Relaxed structures from a DFT study of F on O's site next to a vacancy of Hf in HfSiO4 (I41/amd)

They can include metastable forms and reference structures, such as a clean host or a free molecule. Learned potentials proposed many of the starting structures, and made any amorphous part.

A periodic cell (FHf29O119Si30, charge -1), relaxed in HSE06:
179
Lattice="9.8859 3.2953 8.9375 3.2953 -9.8859 -8.9375 -3.2953 9.8859 -8.9375" pbc="T T T"
O 0.01 1.206 -15.967
Si 0.008 -0.003 -14.89
O 1.209 -3.285 -14.479
O 1.221 0.026 -13.816
Hf 3.299 0.003 -13.409
Si 0.004 3.306 -13.378
O 3.316 -2.078 -12.997
O 3.315 2.07 -12.984
O 0.007 2.095 -12.31
O -0.003 4.518 -12.313
Si 3.308 -3.302 -11.93
Hf 0.001 0.019 -11.912
Si 3.311 3.292 -11.918
O 2.092 0.004 -11.501
O 4.519 -0.003 -11.503
O -2.093 6.594 -11.506
O 4.528 -3.318 -10.862
O 2.123 -3.259 -10.827
O 2.099 3.301 -10.847
O 4.53 3.288 -10.846
Si 3.305 0.008 -10.428
Hf 6.582 3.227 -10.355
Hf 0.004 3.306 -10.429
Si 3.092 -6.5 -10.291
O 6.591 -1.24 -10.013
O 0.009 1.207 -10.009
O 6.599 1.16 -10.015
O -0.036 5.375 -9.993
O 3.295 1.219 -9.352
O 3.192 -7.783 -9.317
O 3.321 -1.199 -9.348
O 3.306 5.379 -9.323
O 3.366 -5.342 -9.219
Hf 3.314 -3.264 -8.906
Si 0.008 -0.019 -8.95
Si 6.593 -0.038 -8.924
Hf 3.305 3.303 -8.939
Hf 9.876 3.298 -8.926
Si -0.009 6.596 -8.934
O 1.234 3.299 -8.564
O 1.247 -3.293 -8.515
O 5.39 -3.286 -8.535
O 5.362 3.149 -8.48
O 7.812 3.175 -8.479
O 1.221 -0.037 -7.875
O 5.376 0.003 -7.859
O 7.807 -0.022 -7.857
O 1.215 6.61 -7.869
O 5.367 -6.644 -7.845
O -1.212 6.595 -7.847
Si 0.03 3.288 -7.488
Hf 3.305 6.597 -7.478
Hf 3.307 -6.582 -7.378
Si 6.589 -3.306 -7.43
Hf 3.304 0.008 -7.445
Si 6.585 3.239 -7.424
O 3.315 -4.497 -6.972
O 3.325 -2.069 -7.019
O 3.256 2.082 -7.017
O 9.907 2.079 -7.023
O 3.313 4.506 -7.025
O 6.525 -4.554 -6.415
O 6.548 -2.067 -6.399
O 0.085 2.062 -6.433
O 0.076 4.514 -6.431
O 6.55 4.489 -6.39
O 0 8.68 -6.376
O 6.597 2.059 -6.321
Hf 6.581 -6.576 -5.957
Hf 0.006 -0.018 -5.978
Hf -0.009 6.599 -5.965
Hf 6.599 6.587 -5.956
Si 3.337 -3.271 -5.919
Hf 6.596 -0.036 -5.937
Si 3.293 3.296 -5.947
O 2.087 6.589 -5.555
O 4.516 6.583 -5.573
O 4.507 -6.607 -5.517
O 2.072 -0.008 -5.543
O 4.497 0.026 -5.537
O 8.677 0.007 -5.543
O 8.673 6.596 -5.502
O 8.564 -3.33 -5.109
O 2.089 -3.259 -4.878
O 4.501 3.284 -4.866
O 8.672 3.326 -4.888
O 2.095 9.894 -4.889
O 4.529 -3.269 -4.833
O 2.092 3.307 -4.848
Hf -0.037 3.306 -4.601
Si 3.283 0.011 -4.467
Hf 6.592 3.285 -4.469
Si 3.303 6.581 -4.488
Hf 6.725 -3.293 -4.393
Si 9.884 0.011 -4.445
O 6.595 -5.403 -4.07
O 6.566 -1.19 -4.058
O -0.059 1.22 -4.086
O -0.031 5.386 -4.09
O 6.579 5.376 -4.059
O 6.588 1.226 -4.024
O 6.583 7.801 -4.048
F 9.883 -5.414 -3.524
O 3.277 -1.187 -3.377
O 3.258 1.231 -3.397
O 9.894 1.298 -3.431
O 3.296 5.366 -3.408
O 3.312 7.791 -3.408
O 9.872 -1.09 -3.305
Hf 3.308 -3.282 -2.975
Si 6.584 0.001 -2.967
Hf 3.277 3.295 -2.979
Si 6.587 6.585 -2.973
Hf 3.303 9.858 -2.983
O 7.721 -3.286 -2.583
O 0.783 3.307 -2.614
O 5.337 3.296 -2.558
O 7.781 3.31 -2.574
O 5.374 9.886 -2.563
O 5.283 -3.308 -2.47
O 11.435 -2.9 -1.975
O 1.18 0.032 -1.904
O 5.36 0.004 -1.899
O 7.786 0.015 -1.881
O 5.371 6.576 -1.903
O 7.802 6.584 -1.904
Hf 9.914 -0.002 -1.586
Si 6.575 -3.3 -1.496
Hf 3.277 -0.007 -1.49
Si 6.571 3.294 -1.499
Hf 3.296 6.58 -1.481
Si 6.589 9.89 -1.485
O 10.499 -2.265 -1.074
O 3.249 -2.068 -1.059
O 3.221 2.091 -1.106
O 9.881 2.073 -1.097
O 3.211 4.484 -1.098
O 9.857 -4.761 -0.878
O 6.562 -2.085 -0.399
O 6.587 2.082 -0.425
O 6.579 4.507 -0.427
O 6.587 8.673 -0.416
O 6.589 11.105 -0.414
Si 9.975 -3.48 0.008
Hf 6.602 -0.015 -0.007
Si 3.258 3.282 -0.003
Hf 6.595 6.594 0.029
O 8.717 -0.126 0.367
O 2.075 0.016 0.414
O 4.502 0.017 0.408
O 4.507 6.563 0.42
O 8.693 6.577 0.396
O 8.719 -3.187 0.991
O 4.499 3.289 1.036
O 8.679 3.282 1.061
O 11.123 -3.405 1.16
Si 3.293 0.01 1.488
Si 9.907 -0.032 1.471
Hf 6.588 3.315 1.452
Hf 6.591 9.865 1.512
O 6.597 -1.214 1.904
O 6.622 1.209 1.887
O 6.643 5.366 1.883
O 6.637 7.791 1.89
O 9.862 1.195 2.541
O 9.924 -1.223 2.577
O 3.302 1.215 2.568
Si 6.604 0.002 2.971
Si 6.618 6.58 3.016
O 5.376 3.268 3.366
O 7.809 3.266 3.375
O 7.927 6.568 3.933
O 7.812 -0.001 4.054
Si 6.59 3.212 4.411
Hf 9.903 -0.001 4.47
O 9.881 2.091 4.878
O 6.587 2.081 5.547
Si 9.86 3.318 5.946
O 8.638 3.313 7.017

A periodic cell (FHf29O119Si30, charge -3), relaxed in HSE06:
179
Lattice="9.8859 3.2953 8.9375 3.2953 -9.8859 -8.9375 -3.2953 9.8859 -8.9375" pbc="T T T"
O -0.001 1.231 -16.001
Si -0.008 0.04 -14.912
O 1.191 -3.285 -14.486
O 1.203 0.018 -13.83
Hf 3.293 -0.015 -13.4
Si -0.009 3.286 -13.411
O 3.255 -2.082 -13.018
O 3.313 2.084 -12.98
O 0 2.083 -12.309
O -0.013 4.499 -12.325
Si 3.266 -3.291 -11.884
Hf 0.01 0.011 -11.927
Si 3.295 3.303 -11.913
O 2.08 0.012 -11.527
O 4.501 -0.003 -11.527
O -2.084 6.592 -11.479
O 1.936 -3.292 -11.012
O 2.072 3.333 -10.852
O 4.516 3.342 -10.851
Si 3.292 -6.606 -10.418
Si 3.291 0.019 -10.423
Hf -0.008 3.297 -10.434
Hf 6.586 3.295 -10.429
O 6.608 -1.19 -10.035
O -0.003 1.202 -10.013
O 6.575 1.224 -10.01
O -0.006 5.377 -10.006
O 3.301 1.319 -9.454
O 3.297 -7.908 -9.449
O 3.281 -5.483 -9.308
O 3.27 -1.106 -9.313
O 3.298 5.386 -9.339
Hf 3.295 -9.874 -8.928
Si 6.587 0.001 -8.944
Hf 3.291 3.286 -8.931
Si 0.001 6.592 -8.932
O 5.483 -3.296 -8.557
O 1.205 3.299 -8.525
O 5.38 3.308 -8.525
O 7.797 3.295 -8.525
F 1.2 -3.3 -8.398
O 7.809 -0.005 -7.879
O -1.213 6.599 -7.859
O 1.217 6.592 -7.861
O 5.402 -6.611 -7.842
O 1.186 0.024 -7.841
O 5.396 0.019 -7.85
Hf 3.297 -6.465 -7.511
Si 6.609 -3.299 -7.451
Hf 3.293 -0.125 -7.514
Si -0.007 3.3 -7.451
Si 6.588 3.292 -7.448
Hf 3.296 6.577 -7.435
O 3.292 2.064 -7.066
O 9.877 2.091 -7.02
O 3.296 4.498 -7.019
O 3.261 -4.633 -6.788
O 3.265 -1.958 -6.79
O -0.025 2.093 -6.37
O 6.607 2.083 -6.373
O -0.001 4.516 -6.383
O 6.568 4.5 -6.368
O 0.004 8.671 -6.381
O 6.595 -4.508 -6.348
O 6.595 -2.089 -6.347
Hf 6.569 -6.587 -5.951
Si 3.289 -3.295 -5.956
Hf 6.562 -0.011 -5.965
Si 3.295 3.253 -5.973
Hf 0.016 0.023 -5.948
Hf -0.004 6.594 -5.927
Hf 6.598 6.571 -5.947
O 8.653 -0.001 -5.575
O 4.506 6.586 -5.565
O 4.53 -6.646 -5.498
O 2.046 0.069 -5.494
O 4.532 0.059 -5.501
O 8.629 6.521 -5.489
O 2.087 6.593 -5.54
O 8.677 -3.312 -4.889
O 4.51 3.249 -4.894
O 2.08 3.272 -4.897
O 8.667 3.334 -4.891
O 2.086 9.884 -4.896
O 2.073 -3.295 -4.828
O 4.504 -3.297 -4.836
Hf 6.573 -3.298 -4.477
Si 3.291 0.014 -4.474
Si 9.852 0.006 -4.492
Hf 0.001 3.319 -4.455
Hf 6.584 3.29 -4.468
Si 3.306 6.585 -4.459
O 6.594 -5.374 -4.052
O -0.038 5.385 -4.081
O 6.592 -1.214 -4.044
O -0.029 1.215 -4.041
O 6.612 1.216 -4.048
O 6.542 5.367 -4.038
O 6.562 7.797 -4.039
O 9.894 -5.379 -3.398
O 3.299 -1.203 -3.392
O 9.803 -1.218 -3.431
O 3.293 1.213 -3.37
O 9.8 1.229 -3.433
O 3.351 5.339 -3.441
O 3.357 7.832 -3.44
Hf 3.3 -3.295 -2.992
Hf 9.896 -3.295 -2.989
Si 6.591 0.001 -2.979
Hf 3.287 3.306 -2.981
Si 6.544 6.583 -2.96
Hf 3.286 9.863 -2.982
O 7.811 -3.297 -2.558
O 11.966 -3.296 -2.582
O 1.206 3.293 -2.586
O 5.384 3.27 -2.567
O 7.808 3.298 -2.562
O 5.381 9.902 -2.559
O 5.381 -3.298 -2.547
O 1.325 6.592 -2.144
O 1.213 -0.039 -1.915
O 5.378 0.002 -1.902
O 7.797 -0.001 -1.899
O 5.355 6.588 -1.868
O 7.791 6.582 -1.916
Hf 9.923 0.002 -1.572
Si 6.599 -3.296 -1.484
Hf 3.287 0 -1.5
Si 6.593 3.289 -1.491
Si 6.585 9.889 -1.475
Hf 3.153 6.586 -1.419
O 9.892 -4.495 -1.083
O 3.303 -2.082 -1.071
O 9.902 -2.061 -1.069
O 3.291 2.067 -1.061
O 9.901 2.064 -1.068
O 3.319 4.48 -1.091
O 6.595 -2.077 -0.414
O 6.595 2.074 -0.418
O 6.598 4.496 -0.412
O 6.597 8.675 -0.407
O 6.587 11.097 -0.4
Si 9.888 -3.285 -0.002
Hf 6.594 -0.003 -0.007
Si 3.299 3.291 0.003
Si 9.885 3.285 0.001
Hf 6.577 6.588 -0.008
O 2.092 -0.011 0.412
O 4.52 -0.001 0.417
O 8.696 0 0.409
O 8.674 6.589 0.404
O 4.615 6.586 0.52
O 8.663 -3.286 1.06
O 11.072 -3.316 1.097
O 4.522 3.294 1.071
O 8.662 3.279 1.066
Si 3.303 0.001 1.489
Si 9.823 -0.001 1.542
Hf 6.591 3.299 1.493
Hf 6.585 9.89 1.49
O 6.608 -1.211 1.9
O 6.602 1.209 1.897
O 6.637 5.367 1.918
O 6.628 7.812 1.919
O 9.879 -1.221 2.578
O 3.31 1.208 2.567
O 9.886 1.221 2.572
Si 6.6 0 2.979
Si 6.597 6.59 2.977
O 5.379 3.294 3.391
O 7.805 3.284 3.395
O 7.818 0.022 4.045
O 7.802 6.598 4.063
Hf 9.907 -0.002 4.504
Si 6.59 3.289 4.468
O 9.88 2.081 4.882
O 6.579 2.079 5.543
Si 9.877 3.289 5.961
O 8.658 3.254 7.025

A periodic cell (FHf29O119Si30, charge -1), relaxed in DD-r2SCAN (26.9% exact exchange):
179
Lattice="9.8282 3.2761 8.9057 3.2761 -9.8282 -8.9057 -3.2761 9.8282 -8.9057" pbc="T T T"
O 0.009 1.2 -15.91
Si 0.007 -0.004 -14.84
O 1.206 -3.27 -14.428
O 1.215 0.024 -13.774
Hf 3.28 0.001 -13.365
Si 0.004 3.284 -13.333
O 3.297 -2.066 -12.951
O 3.296 2.056 -12.937
O 0.007 2.078 -12.273
O -0.002 4.491 -12.277
Si 3.29 -3.283 -11.89
Hf -0.001 0.013 -11.873
Si 3.291 3.273 -11.88
O 2.077 0.001 -11.459
O 4.494 -0.003 -11.462
O -2.076 6.555 -11.465
O 4.505 -3.298 -10.83
O 2.112 -3.241 -10.794
O 2.085 3.28 -10.815
O 4.505 3.269 -10.817
Si 3.285 0.007 -10.395
Hf 0.005 3.283 -10.395
Si 3.094 -6.462 -10.261
Hf 6.545 3.211 -10.328
O 6.555 -1.233 -9.977
O 0.009 1.198 -9.973
O 6.561 1.157 -9.981
O -0.032 5.341 -9.958
O 3.18 -7.74 -9.296
O 3.303 -1.193 -9.321
O 3.276 1.213 -9.327
O 3.292 5.347 -9.299
O 3.355 -5.309 -9.194
Hf 3.297 -3.244 -8.878
Si 0.008 -0.024 -8.922
Si 6.556 -0.035 -8.897
Hf 3.287 3.284 -8.912
Hf 9.82 3.278 -8.898
Si -0.005 6.556 -8.905
O 1.243 -3.278 -8.484
O 5.359 -3.264 -8.504
O 5.332 3.134 -8.453
O 7.77 3.16 -8.45
O 1.229 3.278 -8.531
O 1.216 -0.039 -7.855
O 5.336 -6.608 -7.821
O 5.345 0.004 -7.839
O 7.764 -0.02 -7.837
O -1.204 6.556 -7.828
O 1.213 6.569 -7.848
Si 0.03 3.268 -7.464
Hf 3.289 6.559 -7.457
Hf 3.29 -6.544 -7.355
Si 6.552 -3.286 -7.406
Hf 3.285 0.009 -7.422
Si 6.548 3.222 -7.403
O 3.308 -2.056 -6.993
O 3.238 2.07 -6.994
O 9.85 2.064 -6.998
O 3.296 4.483 -7.002
O 3.298 -4.473 -6.946
O 6.485 -4.528 -6.399
O 6.511 -2.054 -6.382
O 0.084 2.048 -6.415
O 0.073 4.488 -6.414
O 6.511 4.467 -6.377
O 0.001 8.627 -6.36
O 6.558 2.047 -6.307
Hf 0.006 -0.017 -5.96
Hf 6.543 -6.539 -5.938
Si 3.32 -3.252 -5.902
Hf 6.558 -0.034 -5.92
Si 3.275 3.278 -5.931
Hf 6.563 6.549 -5.939
Hf -0.007 6.559 -5.947
O 4.492 6.545 -5.554
O 4.483 -6.571 -5.497
O 2.059 -0.008 -5.523
O 4.473 0.028 -5.517
O 8.626 0.004 -5.523
O 2.075 6.55 -5.534
O 8.621 6.555 -5.482
O 8.513 -3.316 -5.098
O 2.078 -3.239 -4.868
O 4.475 3.265 -4.855
O 8.618 3.305 -4.877
O 2.082 9.838 -4.879
O 4.507 -3.25 -4.823
O 2.077 3.288 -4.843
Hf -0.033 3.287 -4.585
Si 3.265 0.011 -4.454
Hf 6.549 3.266 -4.455
Si 3.285 6.542 -4.475
Hf 6.683 -3.274 -4.379
Si 9.828 0.002 -4.434
O 6.554 -5.37 -4.056
O -0.055 1.219 -4.065
O -0.029 5.35 -4.071
O 6.526 -1.184 -4.044
O 6.551 1.221 -4.01
O 6.541 5.343 -4.045
O 6.546 7.757 -4.033
F 9.826 -5.381 -3.504
O 3.261 -1.182 -3.373
O 3.237 1.225 -3.391
O 9.837 1.283 -3.426
O 3.278 5.333 -3.403
O 3.295 7.748 -3.403
O 9.818 -1.096 -3.302
Hf 3.291 -3.264 -2.968
Si 6.547 0.001 -2.96
Hf 3.242 3.277 -2.969
Si 6.549 6.546 -2.966
Hf 3.285 9.803 -2.975
O 7.687 -3.264 -2.574
O 0.813 3.291 -2.601
O 7.735 3.289 -2.564
O 5.344 9.83 -2.554
O 5.261 -3.291 -2.464
O 5.299 3.276 -2.547
O 11.389 -2.88 -1.978
O 1.178 0.029 -1.904
O 5.329 0.006 -1.9
O 7.743 0.014 -1.882
O 5.34 6.538 -1.903
O 7.76 6.544 -1.905
Hf 9.858 -0.014 -1.584
Si 6.546 -3.28 -1.495
Hf 3.26 -0.007 -1.487
Si 6.529 3.275 -1.498
Hf 3.279 6.542 -1.479
Si 6.553 9.832 -1.484
O 10.454 -2.248 -1.081
O 3.235 -2.056 -1.055
O 3.201 2.076 -1.099
O 9.823 2.052 -1.093
O 3.191 4.461 -1.09
O 9.805 -4.726 -0.88
O 6.524 -2.07 -0.406
O 6.548 2.068 -0.43
O 6.54 4.482 -0.432
O 6.551 8.62 -0.422
O 6.553 11.042 -0.42
Si 9.922 -3.451 -0.002
Hf 6.565 -0.014 -0.01
Si 3.24 3.263 -0.004
Hf 6.558 6.554 0.026
O 8.666 -0.131 0.366
O 2.063 0.014 0.414
O 4.48 0.017 0.408
O 4.484 6.524 0.42
O 8.642 6.537 0.395
O 8.67 -3.16 0.974
O 4.476 3.27 1.027
O 11.063 -3.379 1.145
O 8.627 3.261 1.051
Hf 6.551 3.296 1.445
Si 3.276 0.009 1.48
Si 9.85 -0.033 1.463
Hf 6.554 9.806 1.503
O 6.559 -1.207 1.898
O 6.587 1.205 1.883
O 6.607 5.333 1.876
O 6.6 7.747 1.884
O 9.804 1.19 2.523
O 9.868 -1.216 2.563
O 3.285 1.209 2.553
Si 6.567 0.003 2.958
Si 6.58 6.54 3.003
O 5.345 3.255 3.358
O 7.767 3.254 3.368
O 7.881 6.526 3.916
O 7.769 0 4.033
Si 6.553 3.201 4.396
Hf 9.847 -0.001 4.451
O 9.825 2.078 4.86
O 6.55 2.07 5.52
Si 9.805 3.298 5.923
O 8.589 3.292 6.984

A periodic cell (FHf29O119Si30, charge -3), relaxed in DD-r2SCAN (26.9% exact exchange):
179
Lattice="9.8282 3.2761 8.9057 3.2761 -9.8282 -8.9057 -3.2761 9.8282 -8.9057" pbc="T T T"
O 0.001 1.228 -15.942
Si -0.006 0.042 -14.86
O 1.186 -3.265 -14.43
O 1.2 0.02 -13.786
Hf 3.276 -0.015 -13.353
Si -0.008 3.267 -13.364
O 3.237 -2.068 -12.969
O 3.295 2.069 -12.93
O 0.002 2.069 -12.27
O -0.012 4.474 -12.286
Hf 0.012 0.01 -11.885
Si 3.276 3.282 -11.871
Si 3.249 -3.272 -11.842
O 2.067 0.01 -11.483
O 4.478 -0.006 -11.482
O -2.069 6.555 -11.434
O 1.927 -3.272 -10.976
O 2.059 3.311 -10.817
O 4.492 3.321 -10.816
Si 3.274 -6.559 -10.381
Si 3.273 0.01 -10.386
Hf -0.008 3.277 -10.398
Hf 6.549 3.277 -10.392
O 6.574 -1.184 -9.995
O -0.002 1.198 -9.974
O 6.539 1.219 -9.971
O -0.005 5.344 -9.967
O 3.28 -7.855 -9.418
O 3.283 1.305 -9.422
O 3.261 -5.442 -9.278
O 3.251 -1.107 -9.283
O 3.279 5.351 -9.31
Hf 3.278 -9.814 -8.897
Si 6.55 0.002 -8.912
Hf 3.272 3.265 -8.9
Si 0.002 6.554 -8.901
O 5.444 -3.277 -8.525
O 1.2 3.28 -8.492
O 5.348 3.288 -8.491
O 7.754 3.278 -8.491
F 1.196 -3.281 -8.378
O 7.767 -0.003 -7.855
O 5.37 -6.574 -7.819
O 1.181 0.029 -7.817
O 5.365 0.02 -7.826
O -1.207 6.561 -7.836
O 1.213 6.554 -7.837
Hf 3.279 -6.429 -7.487
Hf 3.276 -0.121 -7.49
Si 6.563 -3.28 -7.426
Si -0.007 3.281 -7.425
Si 6.551 3.273 -7.422
Hf 3.277 6.538 -7.408
O 3.274 2.049 -7.039
O 9.821 2.08 -6.992
O 3.278 4.472 -6.991
O 3.238 -4.606 -6.762
O 3.243 -1.945 -6.764
O -0.026 2.08 -6.351
O 6.571 2.069 -6.355
O -0.001 4.492 -6.365
O 0.005 8.619 -6.363
O 6.555 -4.484 -6.33
O 6.555 -2.075 -6.329
O 6.529 4.475 -6.349
Si 3.277 3.232 -5.952
Hf 6.532 -6.549 -5.931
Si 3.27 -3.275 -5.936
Hf 0.018 0.024 -5.929
Hf 6.526 -0.011 -5.945
Hf 6.561 6.533 -5.927
Hf -0.003 6.556 -5.906
O 8.603 -0.001 -5.551
O 4.505 -6.607 -5.477
O 2.034 0.072 -5.472
O 4.508 0.059 -5.48
O 4.482 6.548 -5.543
O 8.578 6.481 -5.467
O 2.074 6.555 -5.516
O 8.625 -3.292 -4.876
O 4.486 3.229 -4.882
O 2.067 3.252 -4.884
O 8.616 3.317 -4.878
O 2.075 9.827 -4.883
O 2.061 -3.275 -4.814
O 4.48 -3.278 -4.824
Hf 6.536 -3.279 -4.461
Si 3.274 0.015 -4.459
Si 9.796 0.006 -4.475
Hf 6.547 3.271 -4.453
Hf 0.002 3.3 -4.44
Si 3.289 6.547 -4.443
O -0.037 5.352 -4.064
O 6.557 -5.342 -4.034
O 6.556 -1.209 -4.026
O -0.029 1.211 -4.023
O 6.576 1.21 -4.03
O 6.503 5.335 -4.02
O 6.523 7.754 -4.022
O 9.838 -5.345 -3.391
O 3.281 -1.198 -3.385
O 9.747 -1.212 -3.421
O 3.276 1.207 -3.362
O 9.744 1.225 -3.423
O 3.336 5.307 -3.432
O 3.342 7.788 -3.432
Hf 3.282 -3.276 -2.982
Hf 9.839 -3.274 -2.978
Si 6.555 0.001 -2.968
Hf 3.269 3.287 -2.971
Hf 3.269 9.806 -2.971
Si 6.505 6.546 -2.95
O 11.896 -3.274 -2.569
O 1.202 3.278 -2.573
O 5.352 3.25 -2.555
O 5.349 -3.279 -2.535
O 7.768 -3.278 -2.545
O 7.766 3.279 -2.55
O 5.35 9.847 -2.547
O 1.322 6.554 -2.143
O 1.209 -0.037 -1.913
O 5.347 0.002 -1.9
O 7.755 -0.001 -1.895
O 7.746 6.544 -1.914
O 5.321 6.551 -1.865
Hf 9.866 0.003 -1.56
Si 6.561 -3.278 -1.479
Hf 3.27 0 -1.495
Si 6.556 3.27 -1.486
Si 6.548 9.833 -1.47
Hf 3.14 6.548 -1.412
O 9.835 -4.471 -1.076
O 3.285 -2.068 -1.064
O 9.845 -2.048 -1.059
O 3.273 2.054 -1.054
O 9.845 2.051 -1.059
O 3.303 4.455 -1.084
O 6.557 -2.064 -0.417
O 6.558 2.061 -0.421
O 6.56 4.472 -0.415
O 6.559 8.625 -0.41
O 6.55 11.036 -0.403
Si 9.832 -3.267 -0.002
Hf 6.559 -0.004 -0.007
Si 3.281 3.272 0.003
Si 9.829 3.268 0.001
Hf 6.538 6.551 -0.008
O 2.08 -0.011 0.414
O 4.497 -0.001 0.418
O 8.648 0 0.411
O 8.622 6.551 0.406
O 4.583 6.548 0.519
O 8.611 -3.267 1.051
O 11.01 -3.301 1.089
O 4.498 3.275 1.063
O 8.611 3.261 1.058
Si 3.285 0.001 1.483
Si 9.776 0 1.533
Hf 6.553 3.28 1.487
Hf 6.548 9.834 1.485
O 6.571 -1.206 1.897
O 6.565 1.204 1.893
O 6.597 5.335 1.914
O 6.588 7.769 1.914
O 9.829 -1.214 2.562
O 3.293 1.203 2.553
O 9.837 1.217 2.556
Si 6.564 0 2.968
Si 6.559 6.553 2.966
O 5.348 3.275 3.383
O 7.762 3.264 3.386
O 7.777 0.023 4.024
O 7.758 6.56 4.043
Hf 9.851 -0.001 4.486
Si 6.553 3.27 4.451
O 9.824 2.069 4.867
O 6.542 2.066 5.519
Si 9.821 3.272 5.939
O 8.608 3.238 6.996

A periodic cell (FHf29O119Si30, charge -1), relaxed in r2SCAN:
179
Lattice="9.8719 3.2906 8.956 3.2906 -9.8719 -8.956 -3.2906 9.8719 -8.956" pbc="T T T"
O 0.01 1.207 -16.002
Si 0.008 -0.004 -14.924
O 1.212 -3.286 -14.51
O 1.223 0.024 -13.849
Hf 3.295 0.001 -13.441
Si 0.004 3.299 -13.409
O 3.312 -2.073 -13.026
O 3.31 2.063 -13.012
O 0.008 2.085 -12.341
O -0.002 4.513 -12.345
Si 3.305 -3.298 -11.957
Hf 0 0.014 -11.94
Si 3.306 3.287 -11.947
O 2.085 0.001 -11.526
O 4.517 -0.003 -11.529
O -2.084 6.584 -11.531
O 2.118 -3.253 -10.853
O 4.527 -3.312 -10.889
O 2.092 3.296 -10.874
O 4.528 3.284 -10.876
Si 3.3 0.007 -10.454
Hf 0.005 3.298 -10.454
Hf 6.574 3.227 -10.385
Si 3.108 -6.491 -10.321
O 6.584 -1.241 -10.035
O 0.009 1.206 -10.031
O 6.591 1.164 -10.038
O -0.034 5.362 -10.015
O 3.318 -1.2 -9.372
O 3.29 1.221 -9.378
O 3.308 5.368 -9.351
O 3.196 -7.777 -9.347
O 3.369 -5.332 -9.246
Si 0.008 -0.024 -8.973
Hf 3.302 3.298 -8.962
Si -0.006 6.585 -8.956
Hf 3.311 -3.258 -8.928
Si 6.586 -0.035 -8.947
Hf 9.864 3.292 -8.948
O 5.381 -3.279 -8.554
O 1.237 3.293 -8.581
O 1.252 -3.289 -8.531
O 5.353 3.148 -8.502
O 7.806 3.175 -8.5
O 5.357 -6.637 -7.864
O 1.224 -0.04 -7.898
O 5.366 0.005 -7.881
O 7.801 -0.021 -7.879
O -1.211 6.585 -7.869
O 1.22 6.598 -7.892
Hf 3.3 0.008 -7.464
Si 0.031 3.282 -7.506
Hf 3.303 6.588 -7.499
Hf 3.304 -6.573 -7.398
Si 6.581 -3.301 -7.448
Si 6.577 3.236 -7.443
O 3.313 -4.495 -6.987
O 3.324 -2.063 -7.035
O 3.253 2.076 -7.035
O 9.893 2.071 -7.038
O 3.311 4.504 -7.044
O 6.516 -4.551 -6.433
O 6.54 -2.061 -6.417
O 0.084 2.055 -6.449
O 0.074 4.51 -6.448
O 6.54 4.488 -6.41
O 0.002 8.663 -6.395
O 6.589 2.054 -6.341
Hf 6.572 -6.568 -5.972
Hf 0.006 -0.018 -5.994
Hf 6.587 -0.035 -5.953
Si 3.291 3.292 -5.965
Hf -0.007 6.588 -5.981
Hf 6.592 6.578 -5.972
Si 3.336 -3.267 -5.935
O 2.065 -0.009 -5.556
O 8.662 0.002 -5.556
O 2.082 6.579 -5.568
O 4.514 6.574 -5.587
O 4.505 -6.601 -5.53
O 4.494 0.028 -5.55
O 8.658 6.584 -5.516
O 8.552 -3.327 -5.12
O 2.085 -3.254 -4.894
O 2.085 3.303 -4.869
O 4.498 3.279 -4.881
O 8.656 3.32 -4.903
O 2.09 9.881 -4.905
O 4.53 -3.265 -4.848
Hf -0.032 3.301 -4.611
Si 3.279 0.01 -4.48
Si 9.871 0.002 -4.457
Hf 6.58 3.281 -4.481
Si 3.299 6.572 -4.501
Hf 6.715 -3.288 -4.402
O 6.583 -5.392 -4.08
O 6.555 -1.192 -4.069
O -0.056 1.226 -4.09
O -0.03 5.372 -4.097
O 6.57 5.365 -4.069
O 6.575 7.793 -4.057
O 6.58 1.228 -4.034
F 9.868 -5.395 -3.526
O 3.275 -1.19 -3.39
O 3.251 1.232 -3.409
O 9.88 1.291 -3.443
O 3.292 5.355 -3.42
O 3.309 7.785 -3.42
O 9.858 -1.105 -3.318
Hf 3.306 -3.279 -2.985
Si 6.575 0.001 -2.977
Hf 3.259 3.291 -2.986
Si 6.578 6.575 -2.983
Hf 3.3 9.847 -2.993
O 7.726 -3.278 -2.592
O 0.819 3.303 -2.619
O 5.322 3.291 -2.564
O 7.772 3.305 -2.58
O 5.365 9.873 -2.57
O 5.281 -3.306 -2.479
O 11.44 -2.898 -2.011
O 1.184 0.028 -1.913
O 5.349 0.006 -1.909
O 7.779 0.013 -1.891
O 5.361 6.566 -1.911
O 7.796 6.573 -1.913
Hf 9.901 -0.014 -1.595
Si 6.576 -3.295 -1.505
Hf 3.274 -0.008 -1.496
Si 6.559 3.29 -1.506
Hf 3.293 6.571 -1.488
Si 6.582 9.875 -1.492
O 10.491 -2.245 -1.078
O 3.248 -2.063 -1.063
O 3.215 2.083 -1.108
O 9.866 2.061 -1.102
O 3.205 4.483 -1.098
O 9.844 -4.745 -0.894
O 6.553 -2.078 -0.407
O 6.578 2.075 -0.431
O 6.57 4.504 -0.432
O 6.58 8.656 -0.422
O 6.582 11.092 -0.42
Si 9.964 -3.468 -0.001
Hf 6.594 -0.014 -0.01
Si 3.255 3.277 -0.004
Hf 6.587 6.584 0.026
O 8.703 -0.133 0.365
O 2.07 0.014 0.414
O 4.501 0.017 0.408
O 4.507 6.554 0.421
O 8.678 6.566 0.396
O 8.705 -3.175 0.983
O 4.498 3.283 1.034
O 8.664 3.275 1.058
O 11.112 -3.398 1.154
Si 3.291 0.009 1.488
Si 9.894 -0.034 1.471
Hf 6.58 3.31 1.453
Hf 6.583 9.85 1.511
O 6.588 -1.215 1.906
O 6.617 1.212 1.891
O 6.637 5.355 1.888
O 6.631 7.783 1.895
O 9.846 1.197 2.54
O 9.912 -1.225 2.579
O 3.299 1.216 2.569
Si 6.597 0.002 2.975
Si 6.611 6.57 3.021
O 5.366 3.27 3.375
O 7.803 3.269 3.384
O 7.917 6.558 3.946
O 7.806 -0.001 4.058
Si 6.582 3.216 4.421
Hf 9.892 -0.001 4.476
O 9.868 2.085 4.886
O 6.579 2.079 5.553
Si 9.848 3.313 5.956
O 8.624 3.307 7.026
